Relaxed surfaces of Ca2InOsO6 (P21/c)

Miller indices refer to the conventional cell with roughly a = 5.5 Å, b = 5.8 Å, c = 9.6 Å, beta = 124.5°. A slab's termination, or an adsorbate's site, needn't be the most stable one. Unless it was free, the lattice is the bulk crystal's, which may come from another functional.

A (011) slab (16 Ca, 8 In, 48 O and 8 Os atoms), relaxed in r2SCAN:
80
Lattice="10.9511 0 0 -5.459 9.6984 0 0 0 24.2367" pbc="T T F"
In 8.28 4.741 7.444
In -0.094 0.297 7.585
O -1.809 8.585 8.333
O 3.762 8.699 8.289
Ca 5.239 6.835 8.532
O 5.297 1.824 8.614
Ca 0.046 7.011 8.565
O -0.947 1.968 8.678
O 1.481 3.116 8.776
Ca 7.769 1.202 8.911
Ca 3.071 1.303 8.924
O 7.333 3.501 8.948
O -0.882 4.632 8.888
O 4.756 4.58 8.867
O -3.429 6.393 8.894
O 2.205 6.467 8.96
O -4.419 8.875 9.155
O 1.115 8.939 9.245
Os -0.009 3.209 9.736
Os 5.584 3.226 9.744
Os -2.805 7.976 9.74
Os 2.713 8.059 9.863
O -1.203 7.019 10.432
Ca 2.913 4.919 10.516
O 4.362 7.104 10.525
O 8.748 0.075 10.743
O 3.854 2.768 10.699
Ca -2.668 4.964 10.722
O -2.223 9.606 10.726
O 0.886 1.815 10.883
O 6.505 1.938 11.002
O 0.691 4.55 11.02
O -1.409 3.01 11.053
O 6.072 4.528 11.167
Ca 5.5 9.386 11.25
Ca 0.086 9.506 11.287
O -3.742 7.409 11.391
O 1.74 7.55 11.5
In 2.658 1.481 12.071
In 0.048 6.365 12.056
In 8.309 1.542 12.163
In 5.46 6.355 12.181
O 3.769 5.171 12.736
O -1.701 5.312 12.847
Ca 5.424 3.213 12.951
Ca 0.009 3.332 12.988
O -0.564 8.192 13.07
O 1.422 0.015 13.186
O 4.462 1.083 13.235
O 4.818 8.17 13.217
O 10.073 1.209 13.365
O 7.114 0.253 13.535
O 2.22 2.947 13.494
O 7.732 3.116 13.509
Ca -2.775 7.757 13.517
O 1.147 5.617 13.712
Ca 2.595 7.801 13.722
O 6.711 5.702 13.806
Os 2.796 4.662 14.374
Os -2.638 4.744 14.498
Os -0.075 9.495 14.493
Os 5.517 9.51 14.504
O 4.393 3.781 14.992
O -1.024 3.844 15.083
Ca 7.905 1.715 15.306
Ca 3.198 1.819 15.325
O -2.014 6.327 15.344
O 3.304 6.253 15.277
O -1.824 9.219 15.291
O 0.753 8.14 15.369
O 6.392 8.088 15.351
O 4.028 9.596 15.465
O 0.962 1.053 15.561
O 5.674 1.198 15.621
Ca 5.464 5.709 15.673
Ca 0.269 5.886 15.704
O 1.747 4.022 15.947
O 7.318 4.135 15.904
In 0.112 2.726 16.655
In -2.77 7.98 16.795

A (011) slab with CO added as an adsorbate (1 C, 16 Ca, 8 In, 49 O and 8 Os atoms), relaxed in r2SCAN with the first 42 atoms held:
82
Lattice="10.9511 0 0 -5.459 9.6984 0 0 0 24.2367" pbc="T T F"
In 8.28 4.741 6.194
In -0.094 0.297 6.335
O 3.762 8.699 7.039
O -1.809 8.585 7.083
Ca 5.239 6.835 7.282
Ca 0.046 7.011 7.315
O 5.297 1.824 7.364
O -0.947 1.968 7.428
O 1.481 3.116 7.526
O -0.882 4.632 7.638
O 4.756 4.58 7.617
O -3.429 6.393 7.644
Ca 7.769 1.202 7.661
Ca 3.071 1.303 7.674
O 7.333 3.501 7.698
O 2.205 6.467 7.71
O -4.419 8.875 7.905
O 1.115 8.939 7.995
Os -0.009 3.209 8.486
Os 5.584 3.226 8.494
Os -2.805 7.976 8.49
Os 2.713 8.059 8.613
O -1.203 7.019 9.182
Ca 2.913 4.919 9.266
O 4.362 7.104 9.275
O 3.854 2.768 9.449
O 8.748 0.075 9.493
Ca -2.668 4.964 9.472
O -2.223 9.606 9.476
O 0.886 1.815 9.633
O 6.505 1.938 9.752
O -1.409 3.01 9.803
O 0.691 4.55 9.77
O 6.072 4.528 9.917
Ca 5.5 9.386 10
Ca 0.086 9.506 10.037
O -3.742 7.409 10.141
O 1.74 7.55 10.25
In 2.658 1.481 10.821
In 0.048 6.365 10.806
In 8.309 1.542 10.913
In 5.46 6.355 10.931
O 3.791 5.075 11.422
O -1.679 5.331 11.623
Ca 5.449 3.193 11.699
Ca -0.005 3.326 11.748
O -0.592 8.175 11.823
O 4.801 8.158 11.905
O 1.479 0.026 11.97
O 4.44 1.077 11.975
O 10.129 1.159 11.995
O 7.03 0.269 12.258
O 2.191 2.971 12.32
O 7.737 3.057 12.283
Ca -2.808 7.712 12.253
O 1.203 5.662 12.474
Ca 2.617 7.891 12.508
O 6.661 5.624 12.564
Os 2.882 4.724 13.054
Os -0.122 9.474 13.225
Os 5.487 9.522 13.216
Os 8.282 4.689 13.26
O 4.383 3.759 13.728
O -1.021 3.837 13.881
O 3.484 6.293 13.903
O -1.864 9.155 14.022
Ca 3.162 1.729 14.086
Ca 7.732 1.693 14.127
O -2.176 6.341 14.145
O 6.302 8.105 14.091
O 0.745 8.158 14.126
O 3.916 9.633 14.107
Ca 0.055 5.967 14.341
O 0.782 1.105 14.366
O 5.558 1.164 14.387
Ca 5.535 5.598 14.5
O 7.321 4.031 14.706
O 1.717 4.422 14.854
In -0.405 2.466 15.54
In -2.889 7.994 15.506
C 1.65 3.472 15.754
O 2.627 2.837 16.141

A (011) slab with CO added as an adsorbate (1 C, 16 Ca, 8 In, 49 O and 8 Os atoms), relaxed in r2SCAN with the first 42 atoms held:
82
Lattice="10.9511 0 0 -5.459 9.6984 0 0 0 24.2367" pbc="T T F"
In 8.28 4.741 6.194
In -0.094 0.297 6.335
O 3.762 8.699 7.039
O -1.809 8.585 7.083
Ca 5.239 6.835 7.282
Ca 0.046 7.011 7.315
O 5.297 1.824 7.364
O -0.947 1.968 7.428
O 1.481 3.116 7.526
O -0.882 4.632 7.638
O 4.756 4.58 7.617
O -3.429 6.393 7.644
Ca 7.769 1.202 7.661
Ca 3.071 1.303 7.674
O 7.333 3.501 7.698
O 2.205 6.467 7.71
O -4.419 8.875 7.905
O 1.115 8.939 7.995
Os -0.009 3.209 8.486
Os 5.584 3.226 8.494
Os -2.805 7.976 8.49
Os 2.713 8.059 8.613
O -1.203 7.019 9.182
Ca 2.913 4.919 9.266
O 4.362 7.104 9.275
O 3.854 2.768 9.449
O 8.748 0.075 9.493
Ca -2.668 4.964 9.472
O -2.223 9.606 9.476
O 0.886 1.815 9.633
O 6.505 1.938 9.752
O -1.409 3.01 9.803
O 0.691 4.55 9.77
O 6.072 4.528 9.917
Ca 5.5 9.386 10
Ca 0.086 9.506 10.037
O -3.742 7.409 10.141
O 1.74 7.55 10.25
In 2.658 1.481 10.821
In 0.048 6.365 10.806
In 8.309 1.542 10.913
In 5.46 6.355 10.931
O 3.747 5.152 11.431
O -1.682 5.336 11.624
Ca 5.467 3.192 11.693
Ca -0.014 3.341 11.758
O -0.58 8.174 11.84
O 4.791 8.159 11.916
O 1.479 0.024 11.978
O 4.437 1.082 11.967
O 10.133 1.164 12.003
Ca -2.802 7.718 12.246
O 7.029 0.286 12.261
O 2.199 2.977 12.251
O 7.752 3.065 12.285
O 1.173 5.622 12.52
Ca 2.61 7.879 12.523
O 6.66 5.624 12.555
Os 2.876 4.7 13.056
Os -0.13 9.511 13.23
Os 5.482 9.517 13.221
Os 8.289 4.698 13.266
O 4.411 3.752 13.686
O -1.019 3.85 13.897
Ca 3.079 1.761 14.031
O 3.422 6.253 13.965
O -1.872 9.182 14.023
Ca 7.723 1.701 14.13
O -2.2 6.364 14.139
O 6.283 8.09 14.097
O 0.768 8.219 14.132
O 3.921 9.658 14.123
O 0.813 1.082 14.391
O 5.532 1.202 14.392
Ca 0.03 6.08 14.382
Ca 5.526 5.616 14.479
O 7.315 4.043 14.704
O 2.023 3.793 14.837
In -0.4 2.423 15.535
In -2.913 8.02 15.502
C 1.197 4.035 15.816
O 0.994 5.164 16.274

A (011) slab with CO added as an adsorbate (1 C, 16 Ca, 8 In, 49 O and 8 Os atoms), relaxed in r2SCAN with the first 42 atoms held:
82
Lattice="10.9511 0 0 -5.459 9.6984 0 0 0 24.2367" pbc="T T F"
In 8.28 4.741 6.194
In -0.094 0.297 6.335
O 3.762 8.699 7.039
O -1.809 8.585 7.083
Ca 5.239 6.835 7.282
Ca 0.046 7.011 7.315
O 5.297 1.824 7.364
O -0.947 1.968 7.428
O 1.481 3.116 7.526
O -0.882 4.632 7.638
O 4.756 4.58 7.617
O -3.429 6.393 7.644
Ca 7.769 1.202 7.661
Ca 3.071 1.303 7.674
O 7.333 3.501 7.698
O 2.205 6.467 7.71
O -4.419 8.875 7.905
O 1.115 8.939 7.995
Os -0.009 3.209 8.486
Os 5.584 3.226 8.494
Os -2.805 7.976 8.49
Os 2.713 8.059 8.613
O -1.203 7.019 9.182
Ca 2.913 4.919 9.266
O 4.362 7.104 9.275
O 3.854 2.768 9.449
O 8.748 0.075 9.493
Ca -2.668 4.964 9.472
O -2.223 9.606 9.476
O 0.886 1.815 9.633
O 6.505 1.938 9.752
O -1.409 3.01 9.803
O 0.691 4.55 9.77
O 6.072 4.528 9.917
Ca 5.5 9.386 10
Ca 0.086 9.506 10.037
O -3.742 7.409 10.141
O 1.74 7.55 10.25
In 2.658 1.481 10.821
In 0.048 6.365 10.806
In 8.309 1.542 10.913
In 5.46 6.355 10.931
O 3.774 5.156 11.49
O -1.705 5.334 11.591
Ca 5.423 3.219 11.709
Ca 0.007 3.333 11.717
O -0.562 8.196 11.823
O 1.445 0.015 11.936
O 4.465 1.087 11.988
O 4.813 8.168 11.955
O 10.091 1.198 12.094
O 2.211 2.947 12.245
Ca -2.773 7.746 12.241
O 7.098 0.256 12.28
O 7.73 3.106 12.266
O 1.153 5.622 12.46
Ca 2.607 7.813 12.48
O 6.699 5.685 12.569
Os 2.793 4.66 13.123
Os -2.65 4.737 13.246
Os -0.076 9.495 13.241
Os 5.518 9.508 13.244
O -1.021 3.841 13.812
O 4.378 3.762 13.751
O 3.308 6.253 14.022
O -1.824 9.216 14.036
Ca 7.89 1.712 14.073
Ca 3.182 1.807 14.063
O -2.035 6.337 14.099
O 0.749 8.145 14.127
O 6.375 8.09 14.103
O 4.007 9.607 14.207
O 0.956 1.064 14.334
O 5.665 1.192 14.38
Ca 0.252 5.892 14.435
Ca 5.463 5.655 14.466
O 1.731 4.036 14.709
O 7.343 4.121 14.686
In 0.1 2.736 15.337
In -2.785 7.959 15.49
C 4.444 7.22 16.483
O 3.797 7.963 17.025

A (011) slab with CO added as an adsorbate (1 C, 16 Ca, 8 In, 49 O and 8 Os atoms, net moment 2 μB), relaxed in r2SCAN with the first 42 atoms held:
82
Lattice="10.9511 0 0 -5.459 9.6984 0 0 0 24.2367" pbc="T T F"
In 8.28 4.741 6.194
In -0.094 0.297 6.335
O 3.762 8.699 7.039
O -1.809 8.585 7.083
Ca 5.239 6.835 7.282
Ca 0.046 7.011 7.315
O 5.297 1.824 7.364
O -0.947 1.968 7.428
O 1.481 3.116 7.526
O -0.882 4.632 7.638
O 4.756 4.58 7.617
O -3.429 6.393 7.644
Ca 7.769 1.202 7.661
Ca 3.071 1.303 7.674
O 7.333 3.501 7.698
O 2.205 6.467 7.71
O -4.419 8.875 7.905
O 1.115 8.939 7.995
Os -0.009 3.209 8.486
Os 5.584 3.226 8.494
Os -2.805 7.976 8.49
Os 2.713 8.059 8.613
O -1.203 7.019 9.182
Ca 2.913 4.919 9.266
O 4.362 7.104 9.275
O 3.854 2.768 9.449
O 8.748 0.075 9.493
Ca -2.668 4.964 9.472
O -2.223 9.606 9.476
O 0.886 1.815 9.633
O 6.505 1.938 9.752
O -1.409 3.01 9.803
O 0.691 4.55 9.77
O 6.072 4.528 9.917
Ca 5.5 9.386 10
Ca 0.086 9.506 10.037
O -3.742 7.409 10.141
O 1.74 7.55 10.25
In 2.658 1.481 10.821
In 0.048 6.365 10.806
In 8.309 1.542 10.913
In 5.46 6.355 10.931
O 3.723 5.23 11.564
O -1.65 5.333 11.574
Ca 5.467 3.229 11.741
Ca -0.031 3.312 11.723
O -0.598 8.219 11.797
O 1.442 0.013 11.93
O 4.801 8.158 11.913
O 4.405 1.145 12.005
O 10.11 1.181 12.052
O 7.058 0.253 12.244
O 2.219 3.068 12.242
O 7.73 3.042 12.258
Ca -2.786 7.719 12.29
Ca 2.581 7.899 12.376
O 6.676 5.594 12.515
O 1.203 5.726 12.544
Os -2.631 4.681 13.206
Os 2.78 4.652 13.166
Os -0.111 9.481 13.234
Os 5.506 9.476 13.232
O -0.993 3.832 13.799
O 4.386 3.869 13.812
O 6.359 8.031 14.048
O -1.845 9.192 14.035
Ca 7.82 1.733 14.125
Ca 3.162 1.801 14.107
O -2.17 6.335 14.141
O 0.747 8.136 14.083
O 3.988 9.599 14.143
O 3.643 6.546 14.168
O 0.955 0.94 14.347
O 5.61 1.197 14.359
Ca 5.821 5.625 14.533
Ca 0.022 5.866 14.462
O 1.739 3.673 14.615
O 7.358 3.994 14.684
C 2.698 5.933 14.78
In 0.033 2.616 15.387
In -2.858 8.064 15.589
O 2.083 6.143 15.794

A (011) slab with CO added as an adsorbate (1 C, 16 Ca, 8 In, 49 O and 8 Os atoms), relaxed in r2SCAN with the first 42 atoms held:
82
Lattice="10.9511 0 0 -5.459 9.6984 0 0 0 24.2367" pbc="T T F"
In 8.28 4.741 6.194
In -0.094 0.297 6.335
O 3.762 8.699 7.039
O -1.809 8.585 7.083
Ca 5.239 6.835 7.282
Ca 0.046 7.011 7.315
O 5.297 1.824 7.364
O -0.947 1.968 7.428
O 1.481 3.116 7.526
O -0.882 4.632 7.638
O 4.756 4.58 7.617
O -3.429 6.393 7.644
Ca 7.769 1.202 7.661
Ca 3.071 1.303 7.674
O 7.333 3.501 7.698
O 2.205 6.467 7.71
O -4.419 8.875 7.905
O 1.115 8.939 7.995
Os -0.009 3.209 8.486
Os 5.584 3.226 8.494
Os -2.805 7.976 8.49
Os 2.713 8.059 8.613
O -1.203 7.019 9.182
Ca 2.913 4.919 9.266
O 4.362 7.104 9.275
O 3.854 2.768 9.449
O 8.748 0.075 9.493
Ca -2.668 4.964 9.472
O -2.223 9.606 9.476
O 0.886 1.815 9.633
O 6.505 1.938 9.752
O -1.409 3.01 9.803
O 0.691 4.55 9.77
O 6.072 4.528 9.917
Ca 5.5 9.386 10
Ca 0.086 9.506 10.037
O -3.742 7.409 10.141
O 1.74 7.55 10.25
In 2.658 1.481 10.821
In 0.048 6.365 10.806
In 8.309 1.542 10.913
In 5.46 6.355 10.931
O 3.771 5.165 11.489
O -1.704 5.325 11.589
Ca 5.421 3.218 11.706
Ca 0.008 3.336 11.72
O -0.561 8.197 11.823
O 1.441 0.012 11.937
O 4.464 1.087 11.987
O 4.809 8.168 11.962
O 10.091 1.2 12.092
O 2.216 2.948 12.241
Ca -2.772 7.752 12.239
O 7.1 0.256 12.282
O 7.729 3.11 12.267
O 1.151 5.62 12.465
Ca 2.601 7.805 12.482
O 6.7 5.692 12.564
Os 2.792 4.662 13.122
Os -2.647 4.74 13.244
Os -0.075 9.497 13.242
Os 5.516 9.508 13.246
O 4.387 3.772 13.744
O -1.026 3.833 13.815
O 3.309 6.249 14.028
O -1.825 9.22 14.039
Ca 7.891 1.715 14.07
Ca 3.187 1.816 14.065
O -2.032 6.34 14.082
O 0.749 8.149 14.127
O 6.371 8.085 14.107
O 4.013 9.622 14.211
O 0.962 1.06 14.329
O 5.666 1.197 14.378
Ca 5.459 5.681 14.432
Ca 0.26 5.895 14.471
O 1.743 4.017 14.703
O 7.339 4.141 14.685
In 0.104 2.734 15.332
In -2.782 7.954 15.485
C -0.455 5.492 17.143
O -0.745 5.344 18.222

A (011) slab with CO added as an adsorbate (1 C, 16 Ca, 8 In, 49 O and 8 Os atoms, net moment 1.8 μB), relaxed in r2SCAN with the first 42 atoms held:
82
Lattice="10.9511 0 0 -5.459 9.6984 0 0 0 24.2367" pbc="T T F"
In 8.28 4.741 6.194
In -0.094 0.297 6.335
O 3.762 8.699 7.039
O -1.809 8.585 7.083
Ca 5.239 6.835 7.282
Ca 0.046 7.011 7.315
O 5.297 1.824 7.364
O -0.947 1.968 7.428
O 1.481 3.116 7.526
O -0.882 4.632 7.638
O 4.756 4.58 7.617
O -3.429 6.393 7.644
Ca 7.769 1.202 7.661
Ca 3.071 1.303 7.674
O 7.333 3.501 7.698
O 2.205 6.467 7.71
O -4.419 8.875 7.905
O 1.115 8.939 7.995
Os -0.009 3.209 8.486
Os 5.584 3.226 8.494
Os -2.805 7.976 8.49
Os 2.713 8.059 8.613
O -1.203 7.019 9.182
Ca 2.913 4.919 9.266
O 4.362 7.104 9.275
O 3.854 2.768 9.449
O 8.748 0.075 9.493
Ca -2.668 4.964 9.472
O -2.223 9.606 9.476
O 0.886 1.815 9.633
O 6.505 1.938 9.752
O -1.409 3.01 9.803
O 0.691 4.55 9.77
O 6.072 4.528 9.917
Ca 5.5 9.386 10
Ca 0.086 9.506 10.037
O -3.742 7.409 10.141
O 1.74 7.55 10.25
In 2.658 1.481 10.821
In 0.048 6.365 10.806
In 8.309 1.542 10.913
In 5.46 6.355 10.931
O 3.772 5.166 11.498
O -1.684 5.348 11.586
Ca -0.018 3.328 11.72
Ca 5.446 3.289 11.73
O -0.627 8.198 11.844
O 4.833 8.169 11.925
O 1.465 0.051 11.979
O 4.487 1.19 12.085
O 10.045 1.211 12.152
O 2.183 2.971 12.211
O 7.047 0.201 12.264
O 7.704 3.057 12.274
Ca -2.854 7.702 12.311
O 1.175 5.717 12.51
Ca 2.671 7.783 12.493
O 6.678 5.641 12.564
Os 2.798 4.669 13.135
Os -0.14 9.499 13.13
Os -2.65 4.72 13.245
Os 5.495 9.485 13.266
O 4.352 3.707 13.772
O -1.042 3.801 13.824
Ca 2.975 1.822 14.038
O 3.379 6.228 14.031
Ca 8.118 1.772 14.08
O -2.045 6.349 14.129
O -4.549 8.084 14.083
O -1.779 9.29 14.093
O 3.948 9.475 14.173
O 0.852 1.058 14.414
O 0.791 8.163 14.419
Ca 5.503 5.592 14.499
Ca 0.192 5.825 14.481
O 1.718 4.007 14.693
O 7.325 4.07 14.69
O 6.189 0.605 14.873
C 1.056 9.095 15.371
In 0.083 2.761 15.459
In -2.798 7.975 15.616
O 1.499 8.865 16.459

A (011) slab (16 Ca, 8 In, 48 O and 8 Os atoms), relaxed in r2SCAN:
80
Lattice="10.9511 0 0 -5.459 9.6984 0 0 0 24.2367" pbc="T T F"
In 8.26 4.747 7.434
In -0.093 0.28 7.605
O -1.807 8.57 8.34
O 3.763 8.702 8.29
Ca 5.231 6.81 8.533
O 5.279 1.804 8.645
Ca 0.044 6.986 8.577
O -0.934 1.978 8.65
O 1.486 3.185 8.775
Ca 7.771 1.212 8.922
O 7.32 3.5 8.946
O -0.897 4.639 8.885
O 4.744 4.568 8.868
O -3.443 6.381 8.883
Ca 3.033 1.343 8.964
O 2.214 6.464 8.956
O -4.419 8.848 9.17
O 1.117 8.929 9.245
Os -0.011 3.22 9.726
Os -2.809 7.978 9.738
Os 5.574 3.221 9.752
Os 2.711 8.057 9.864
O -1.225 7.02 10.439
Ca 2.9 4.92 10.526
O 4.362 7.113 10.529
O 8.741 0.077 10.743
O 3.849 2.779 10.722
Ca -2.675 4.964 10.709
O -2.215 9.618 10.722
O 0.915 1.801 10.831
O 6.506 1.938 11.012
O -1.399 2.993 11.038
O 0.676 4.561 11.024
O 6.067 4.525 11.172
Ca 5.49 9.395 11.262
Ca 0.076 9.517 11.277
O -3.738 7.405 11.392
O 1.738 7.537 11.498
In 2.655 1.472 12.083
In 0.039 6.367 12.064
In 8.305 1.54 12.173
In 5.464 6.353 12.179
O 3.761 5.187 12.748
O -1.706 5.303 12.84
Ca 5.417 3.213 12.951
Ca 0.004 3.339 12.992
O -0.568 8.2 13.064
O 1.422 0.008 13.189
O 4.462 1.086 13.243
O 4.823 8.155 13.229
O 10.09 1.203 13.339
O 7.111 0.25 13.546
O 2.22 2.95 13.495
O 7.724 3.109 13.521
Ca -2.777 7.751 13.517
O 1.137 5.607 13.72
Ca 2.594 7.795 13.721
O 6.711 5.703 13.81
Os 2.792 4.663 14.378
Os -2.641 4.742 14.499
Os -0.078 9.494 14.495
Os 5.518 9.508 14.505
O 4.392 3.789 14.993
O -1.031 3.839 15.087
Ca 7.884 1.722 15.322
Ca 3.198 1.823 15.332
O -2.005 6.329 15.336
O 3.284 6.257 15.293
O -1.829 9.216 15.285
O 0.743 8.135 15.369
O 6.389 8.091 15.365
O 4.02 9.603 15.451
O 0.96 1.056 15.559
O 5.664 1.195 15.63
Ca 5.453 5.718 15.671
Ca 0.279 5.877 15.717
O 7.317 4.146 15.913
O 1.745 4.005 15.959
In 0.104 2.721 16.649
In -2.758 7.964 16.79

A (011) slab with H added as an adsorbate (16 Ca, 1 H, 8 In, 48 O and 8 Os atoms, net moment 1 μB), relaxed in r2SCAN with the first 22 atoms held:
81
Lattice="10.9511 0 0 -5.459 9.6984 0 0 0 24.2367" pbc="T T F"
In -2.66 4.759 6.263
In -0.092 0.286 6.411
O 3.773 8.682 7.035
O -1.83 8.588 7.057
Ca 5.248 6.825 7.308
Ca 0.047 7.048 7.306
O 5.301 1.826 7.371
O -0.95 1.965 7.402
O 1.5 3.096 7.536
O -0.859 4.637 7.628
O 4.762 4.572 7.618
O -3.413 6.381 7.644
Ca 7.777 1.215 7.683
Ca 3.075 1.304 7.671
O 7.331 3.508 7.715
O 2.191 6.472 7.725
O -4.424 8.88 7.931
O 1.123 8.952 8.002
Os -0.014 3.213 8.49
Os 5.582 3.222 8.509
Os -2.798 7.981 8.495
Os 2.713 8.06 8.626
Ca 2.898 4.884 9.207
O -1.191 7.036 9.171
O 4.348 7.086 9.284
O 8.757 0.076 9.493
O 3.866 2.759 9.471
Ca -2.671 4.984 9.528
O -2.234 9.612 9.474
O 0.881 1.832 9.649
O 6.5 1.934 9.764
O -1.43 3.007 9.797
O 0.706 4.556 9.779
O 6.061 4.524 9.926
Ca 5.505 9.399 10.047
Ca 0.072 9.51 10.041
O -3.738 7.373 10.152
O 1.744 7.577 10.273
In 2.64 1.482 10.845
In 0.068 6.361 10.797
In 8.313 1.516 10.943
In 5.463 6.368 10.937
O 3.769 5.133 11.462
O -1.655 5.346 11.611
Ca 5.454 3.193 11.716
Ca -0.021 3.333 11.707
O -0.567 8.186 11.828
O 4.438 1.089 11.996
O 10.149 1.169 12.013
O 4.794 8.161 11.98
O -3.994 9.688 11.961
O 7.076 0.248 12.313
O 2.181 2.974 12.29
O 7.724 3.037 12.293
Ca -2.787 7.702 12.298
O 1.187 5.643 12.488
O 6.69 5.622 12.541
Ca 2.59 7.837 12.529
Os 2.845 4.696 13.066
Os 8.302 4.692 13.248
Os -0.114 9.46 13.249
Os 5.51 9.523 13.25
O -0.992 3.837 13.838
O 4.363 3.759 13.771
Ca 3.174 1.741 14.022
O 3.38 6.234 14.037
O -1.857 9.161 14.023
Ca 7.725 1.738 14.148
O 6.344 8.096 14.111
O 9.457 0.02 14.192
O -2.128 6.339 14.154
O 0.745 8.135 14.153
O 0.945 1.092 14.342
O 5.56 1.165 14.408
Ca 0.078 5.934 14.368
Ca 5.561 5.656 14.454
O 7.313 4.055 14.706
O 1.743 4.094 14.851
In -0.157 2.566 15.43
H 2.306 4.385 15.581
In -2.841 8.002 15.595

A (011) slab with H added as an adsorbate (16 Ca, 1 H, 8 In, 48 O and 8 Os atoms, net moment 1 μB), relaxed in r2SCAN with the first 22 atoms held:
81
Lattice="10.9511 0 0 -5.459 9.6984 0 0 0 24.2367" pbc="T T F"
In -2.66 4.759 6.263
In -0.092 0.286 6.411
O 3.773 8.682 7.035
O -1.83 8.588 7.057
Ca 5.248 6.825 7.308
Ca 0.047 7.048 7.306
O 5.301 1.826 7.371
O -0.95 1.965 7.402
O 1.5 3.096 7.536
O -0.859 4.637 7.628
O 4.762 4.572 7.618
O -3.413 6.381 7.644
Ca 7.777 1.215 7.683
Ca 3.075 1.304 7.671
O 7.331 3.508 7.715
O 2.191 6.472 7.725
O -4.424 8.88 7.931
O 1.123 8.952 8.002
Os -0.014 3.213 8.49
Os 5.582 3.222 8.509
Os -2.798 7.981 8.495
Os 2.713 8.06 8.626
O -1.192 7.04 9.178
Ca 2.906 4.902 9.252
O 4.35 7.096 9.283
O 8.769 0.081 9.495
O 3.861 2.761 9.456
Ca -2.679 4.99 9.518
O -2.235 9.615 9.483
O 0.85 1.83 9.667
O 6.495 1.927 9.756
O -1.442 3.022 9.8
O 0.7 4.551 9.773
O 6.064 4.521 9.923
Ca 5.512 9.37 10.034
Ca 0.076 9.501 10.024
O -3.755 7.376 10.15
O 1.736 7.58 10.269
In 2.656 1.494 10.836
In 0.069 6.348 10.804
In 8.306 1.553 10.9
In 5.435 6.352 10.951
O 3.767 5.136 11.488
O -1.692 5.335 11.604
Ca 5.425 3.235 11.724
Ca -0.015 3.33 11.722
O -0.593 8.162 11.812
O 1.427 0.032 11.961
O 4.811 8.164 11.976
O 4.443 1.157 12.052
O 10.028 1.21 12.185
O 7.048 0.275 12.278
O 2.177 2.953 12.258
O 7.721 3.105 12.272
Ca -2.809 7.723 12.252
O 1.161 5.626 12.472
O 6.698 5.679 12.572
Ca 2.6 7.834 12.555
Os 2.791 4.662 13.131
Os -0.103 9.429 13.179
Os -2.647 4.731 13.258
Os 5.512 9.495 13.281
O -1.036 3.82 13.825
O 4.375 3.756 13.761
Ca 8.021 1.686 14.025
Ca 3.16 1.802 14.038
O 3.334 6.243 14.031
O -1.808 9.215 14.047
O -2.034 6.341 14.111
O 6.387 8.077 14.124
O 0.788 8.148 14.191
O 3.994 9.528 14.241
O 0.938 1.057 14.376
Ca 0.265 5.941 14.449
Ca 5.467 5.653 14.456
O 5.776 1.151 14.627
O 1.734 4.053 14.725
O 7.339 4.138 14.701
In 0.122 2.767 15.367
H 5.755 0.657 15.457
In -2.766 7.938 15.505

A (011) slab with H added as an adsorbate (16 Ca, 1 H, 8 In, 48 O and 8 Os atoms, net moment 3 μB), relaxed in r2SCAN with the first 22 atoms held:
81
Lattice="10.9511 0 0 -5.459 9.6984 0 0 0 24.2367" pbc="T T F"
In -2.66 4.759 6.263
In -0.092 0.286 6.411
O 3.773 8.682 7.035
O -1.83 8.588 7.057
Ca 5.248 6.825 7.308
Ca 0.047 7.048 7.306
O 5.301 1.826 7.371
O -0.95 1.965 7.402
O 1.5 3.096 7.536
O -0.859 4.637 7.628
O 4.762 4.572 7.618
O -3.413 6.381 7.644
Ca 7.777 1.215 7.683
Ca 3.075 1.304 7.671
O 7.331 3.508 7.715
O 2.191 6.472 7.725
O -4.424 8.88 7.931
O 1.123 8.952 8.002
Os -0.014 3.213 8.49
Os 5.582 3.222 8.509
Os -2.798 7.981 8.495
Os 2.713 8.06 8.626
O -1.196 7.033 9.175
Ca 2.905 4.911 9.265
O 4.353 7.095 9.278
O 8.782 0.081 9.498
O 3.857 2.764 9.455
Ca -2.683 4.984 9.522
O -2.241 9.612 9.471
O 0.849 1.835 9.684
O 6.491 1.927 9.75
O -1.438 3.014 9.814
O 0.69 4.559 9.783
O 6.059 4.517 9.931
Ca 5.538 9.36 10.012
Ca 0.073 9.505 10.046
O -3.749 7.368 10.151
O 1.743 7.566 10.259
In 2.663 1.496 10.83
In 0.058 6.373 10.811
In 8.287 1.54 10.906
In 5.439 6.362 10.95
O 3.771 5.161 11.501
O -1.706 5.358 11.622
Ca 5.429 3.212 11.739
Ca 0.006 3.331 11.712
O -0.572 8.196 11.821
O 1.524 0.009 11.95
O 4.805 8.202 11.943
O 4.453 1.094 11.986
O 10.006 1.165 12.238
O 7.085 0.247 12.259
O 2.2 2.96 12.26
O 7.717 3.06 12.285
Ca -2.761 7.718 12.285
O 1.149 5.632 12.476
Ca 2.601 7.831 12.509
O 6.728 5.645 12.553
Os 2.789 4.674 13.147
Os -0.093 9.495 13.241
Os 5.567 9.539 13.21
Os -2.642 4.711 13.26
O 4.375 3.772 13.764
O -1.036 3.874 13.784
O 3.342 6.261 14.039
Ca 7.893 1.646 14.057
Ca 3.159 1.799 14.06
O 6.275 8.04 14.12
O 0.742 8.148 14.132
O -1.837 9.21 14.052
O -2.066 6.345 14.159
O 3.834 9.43 14.34
O 0.879 1.068 14.367
O 5.66 1.199 14.365
Ca 5.489 5.671 14.446
Ca 0.203 5.925 14.439
O 1.726 4.049 14.698
O 7.33 4.111 14.676
H 3.942 8.793 15.054
In 0.081 2.814 15.491
In -2.866 7.994 15.523
